Relaxed structures: CuIn

A uniaxial stress strained CuIn along [1-100]. Positive strain is tensile. The atoms and the rest of the lattice relaxed, so that the only stress is the imposed one.

CuIn (P63/mmc), relaxed in rMS-RPBEl (VASP):
{"group": "P6_3/mmc", "cell": {"a": 4.186, "c": 4.938}, "sites": [["Cu", "2a", 0, 0, 0], ["In", "2c", "1/3", "2/3", 0.25]]}

CuIn (P63/mmc), relaxed in r2SCAN+D3(BJ) (our DFT code):
{"group": "P6_3/mmc", "cell": {"a": 4.141, "c": 4.905}, "sites": [["Cu", "2a", 0, 0, 0], ["In", "2c", "1/3", "2/3", 0.25]]}

CuIn (P63/mmc), -3% uniaxial strain along [1-100], relaxed in r2SCAN (our DFT code) (doubtful: the k-mesh, or the interpolation on it, may be too coarse):
{"group": "Cmcm", "cell": {"a": 4.271, "b": 7.016, "c": 4.938}, "sites": [["Cu", "4a", 0, 0, 0], ["In", "4c", 0, 0.3418, 0.75]]}

CuIn (P63/mmc), -3% uniaxial strain along [1-100], relaxed in PBEsol (our DFT code) (doubtful: the k-mesh, or the interpolation on it, may be too coarse):
{"group": "Cmcm", "cell": {"a": 4.24, "b": 6.969, "c": 4.913}, "sites": [["Cu", "4a", 0, 0, 0], ["In", "4c", 0, 0.3414, 0.75]]}

CuIn (P63/mmc), -3% uniaxial strain along [1-100], relaxed in r2SCAN+D3(BJ) (our DFT code) (doubtful: the k-mesh, or the interpolation on it, may be too coarse):
{"group": "Cmcm", "cell": {"a": 4.24, "b": 6.957, "c": 4.915}, "sites": [["Cu", "4a", 0, 0, 0], ["In", "4c", 0, 0.3421, 0.75]]}

CuIn (P63/mmc), -3% uniaxial strain along [1-100], relaxed in HSE06 (our DFT code) (doubtful: the k-mesh, or the interpolation on it, may be too coarse):
{"group": "Cmcm", "cell": {"a": 4.28, "b": 7.069, "c": 5.049}, "sites": [["Cu", "4a", 0, 0, 0], ["In", "4c", 0, 0.3416, 0.75]]}

CuIn (P63/mmc), -3% uniaxial strain along [1-100], relaxed in LDA (SIESTA) (doubtful: the k-mesh, or the interpolation on it, may be too coarse):
{"group": "Cmcm", "cell": {"a": 4.211, "b": 6.923, "c": 4.851}, "sites": [["Cu", "4a", 0, 0, 0], ["In", "4c", 0, 0.3417, 0.75]]}

CuIn (P63/mmc), -1.5% uniaxial strain along [1-100], relaxed in r2SCAN (our DFT code) (doubtful: the k-mesh, or the interpolation on it, may be too coarse):
{"group": "Cmcm", "cell": {"a": 4.222, "b": 7.125, "c": 4.932}, "sites": [["Cu", "4a", 0, 0, 0], ["In", "4c", 0, 0.3373, 0.75]]}

CuIn (P63/mmc), -1.5% uniaxial strain along [1-100], relaxed in PBEsol (our DFT code) (doubtful: the k-mesh, or the interpolation on it, may be too coarse):
{"group": "Cmcm", "cell": {"a": 4.191, "b": 7.077, "c": 4.907}, "sites": [["Cu", "4a", 0, 0, 0], ["In", "4c", 0, 0.3372, 0.75]]}

CuIn (P63/mmc), -1.5% uniaxial strain along [1-100], relaxed in r2SCAN+D3(BJ) (our DFT code) (doubtful: the k-mesh, or the interpolation on it, may be too coarse):
{"group": "Cmcm", "cell": {"a": 4.186, "b": 7.065, "c": 4.911}, "sites": [["Cu", "4a", 0, 0, 0], ["In", "4c", 0, 0.3374, 0.75]]}

CuIn (P63/mmc), -1.5% uniaxial strain along [1-100], relaxed in HSE06 (our DFT code) (doubtful: the k-mesh, or the interpolation on it, may be too coarse):
{"group": "Cmcm", "cell": {"a": 4.237, "b": 7.178, "c": 5.004}, "sites": [["Cu", "4a", 0, 0, 0], ["In", "4c", 0, 0.3364, 0.75]]}

CuIn (P63/mmc), -1.5% uniaxial strain along [1-100], relaxed in LDA (SIESTA) (doubtful: the k-mesh, or the interpolation on it, may be too coarse):
{"group": "Cmcm", "cell": {"a": 4.166, "b": 7.03, "c": 4.841}, "sites": [["Cu", "4a", 0, 0, 0], ["In", "4c", 0, 0.3373, 0.75]]}

CuIn (P63/mmc), +1.5% uniaxial strain along [1-100], relaxed in r2SCAN (our DFT code) (doubtful: the k-mesh, or the interpolation on it, may be too coarse):
{"group": "Cmcm", "cell": {"a": 4.126, "b": 7.342, "c": 4.918}, "sites": [["Cu", "4a", 0, 0, 0], ["In", "4c", 0, 0.3291, 0.25]]}

CuIn (P63/mmc), +1.5% uniaxial strain along [1-100], relaxed in PBEsol (our DFT code) (doubtful: the k-mesh, or the interpolation on it, may be too coarse):
{"group": "Cmcm", "cell": {"a": 4.101, "b": 7.293, "c": 4.89}, "sites": [["Cu", "4a", 0, 0, 0], ["In", "4c", 0, 0.3294, 0.25]]}

CuIn (P63/mmc), +1.5% uniaxial strain along [1-100], relaxed in r2SCAN+D3(BJ) (our DFT code) (doubtful: the k-mesh, or the interpolation on it, may be too coarse):
{"group": "Cmcm", "cell": {"a": 4.1, "b": 7.28, "c": 4.893}, "sites": [["Cu", "4a", 0, 0, 0], ["In", "4c", 0, 0.3295, 0.25]]}

CuIn (P63/mmc), +1.5% uniaxial strain along [1-100], relaxed in HSE06 (our DFT code) (doubtful: the k-mesh, or the interpolation on it, may be too coarse):
{"group": "Cmcm", "cell": {"a": 4.16, "b": 7.397, "c": 4.994}, "sites": [["Cu", "4a", 0, 0, 0], ["In", "4c", 0, 0.3296, 0.25]]}

CuIn (P63/mmc), +1.5% uniaxial strain along [1-100], relaxed in LDA (SIESTA) (doubtful: the k-mesh, or the interpolation on it, may be too coarse):
{"group": "Cmcm", "cell": {"a": 4.07, "b": 7.244, "c": 4.828}, "sites": [["Cu", "4a", 0, 0, 0], ["In", "4c", 0, 0.3292, 0.25]]}

CuIn (P63/mmc), +3% uniaxial strain along [1-100], relaxed in r2SCAN (our DFT code) (doubtful: the k-mesh, or the interpolation on it, may be too coarse):
{"group": "Cmcm", "cell": {"a": 4.09, "b": 7.45, "c": 4.904}, "sites": [["Cu", "4a", 0, 0, 0], ["In", "4c", 0, 0.326, 0.25]]}

CuIn (P63/mmc), +3% uniaxial strain along [1-100], relaxed in PBEsol (our DFT code) (doubtful: the k-mesh, or the interpolation on it, may be too coarse):
{"group": "Cmcm", "cell": {"a": 4.063, "b": 7.4, "c": 4.878}, "sites": [["Cu", "4a", 0, 0, 0], ["In", "4c", 0, 0.3262, 0.25]]}

CuIn (P63/mmc), +3% uniaxial strain along [1-100], relaxed in LDA (GPAW) (doubtful: the k-mesh, or the interpolation on it, may be too coarse):
{"group": "Cmcm", "cell": {"a": 3.993, "b": 7.273, "c": 4.833}, "sites": [["Cu", "4a", 0, 0, 0], ["In", "4c", 0, 0.3261, 0.25]]}

CuIn (P63/mmc), +3% uniaxial strain along [1-100], relaxed in rMS-RPBEl (VASP) (doubtful: the k-mesh, or the interpolation on it, may be too coarse):
{"group": "Cmcm", "cell": {"a": 4.107, "b": 7.468, "c": 4.912}, "sites": [["Cu", "4a", 0, 0, 0], ["In", "4c", 0, 0.3263, 0.25]]}

CuIn (P63/mmc), +3% uniaxial strain along [1-100], relaxed in r2SCAN+D3(BJ) (our DFT code) (doubtful: the k-mesh, or the interpolation on it, may be too coarse):
{"group": "Cmcm", "cell": {"a": 4.052, "b": 7.387, "c": 4.884}, "sites": [["Cu", "4a", 0, 0, 0], ["In", "4c", 0, 0.3256, 0.25]]}

CuIn (P63/mmc), +3% uniaxial strain along [1-100], relaxed in HSE06 (our DFT code) (doubtful: the k-mesh, or the interpolation on it, may be too coarse):
{"group": "Cmcm", "cell": {"a": 4.008, "b": 7.506, "c": 5.061}, "sites": [["Cu", "4a", 0, 0, 0], ["In", "4c", 0, 0.3205, 0.25]]}

CuIn (P63/mmc), +3% uniaxial strain along [1-100], other dimensions held, relaxed in r2SCAN (our DFT code):
{"group": "Cmcm", "cell": {"a": 4.176, "b": 7.45, "c": 4.925}, "sites": [["Cu", "4a", 0, 0, 0], ["In", "4c", 0, 0.3289, 0.25]]}

CuIn (P63/mmc), +3% uniaxial strain along [1-100], other dimensions held, relaxed in PBEsol (our DFT code):
{"group": "Cmcm", "cell": {"a": 4.148, "b": 7.4, "c": 4.899}, "sites": [["Cu", "4a", 0, 0, 0], ["In", "4c", 0, 0.329, 0.25]]}

CuIn (P63/mmc), +3% uniaxial strain along [1-100], other dimensions held, relaxed in r2SCAN+D3(BJ) (our DFT code):
{"group": "Cmcm", "cell": {"a": 4.141, "b": 7.387, "c": 4.905}, "sites": [["Cu", "4a", 0, 0, 0], ["In", "4c", 0, 0.3287, 0.25]]}

CuIn (P63/mmc), +3% uniaxial strain along [1-100], other dimensions held, relaxed in HSE06 (our DFT code):
{"group": "Cmcm", "cell": {"a": 4.207, "b": 7.506, "c": 4.989}, "sites": [["Cu", "4a", 0, 0, 0], ["In", "4c", 0, 0.3292, 0.25]]}

CuIn (P63/mmc), +3% uniaxial strain along [1-100], other dimensions held, relaxed in LDA (SIESTA):
{"group": "Cmcm", "cell": {"a": 4.121, "b": 7.351, "c": 4.833}, "sites": [["Cu", "4a", 0, 0, 0], ["In", "4c", 0, 0.329, 0.25]]}
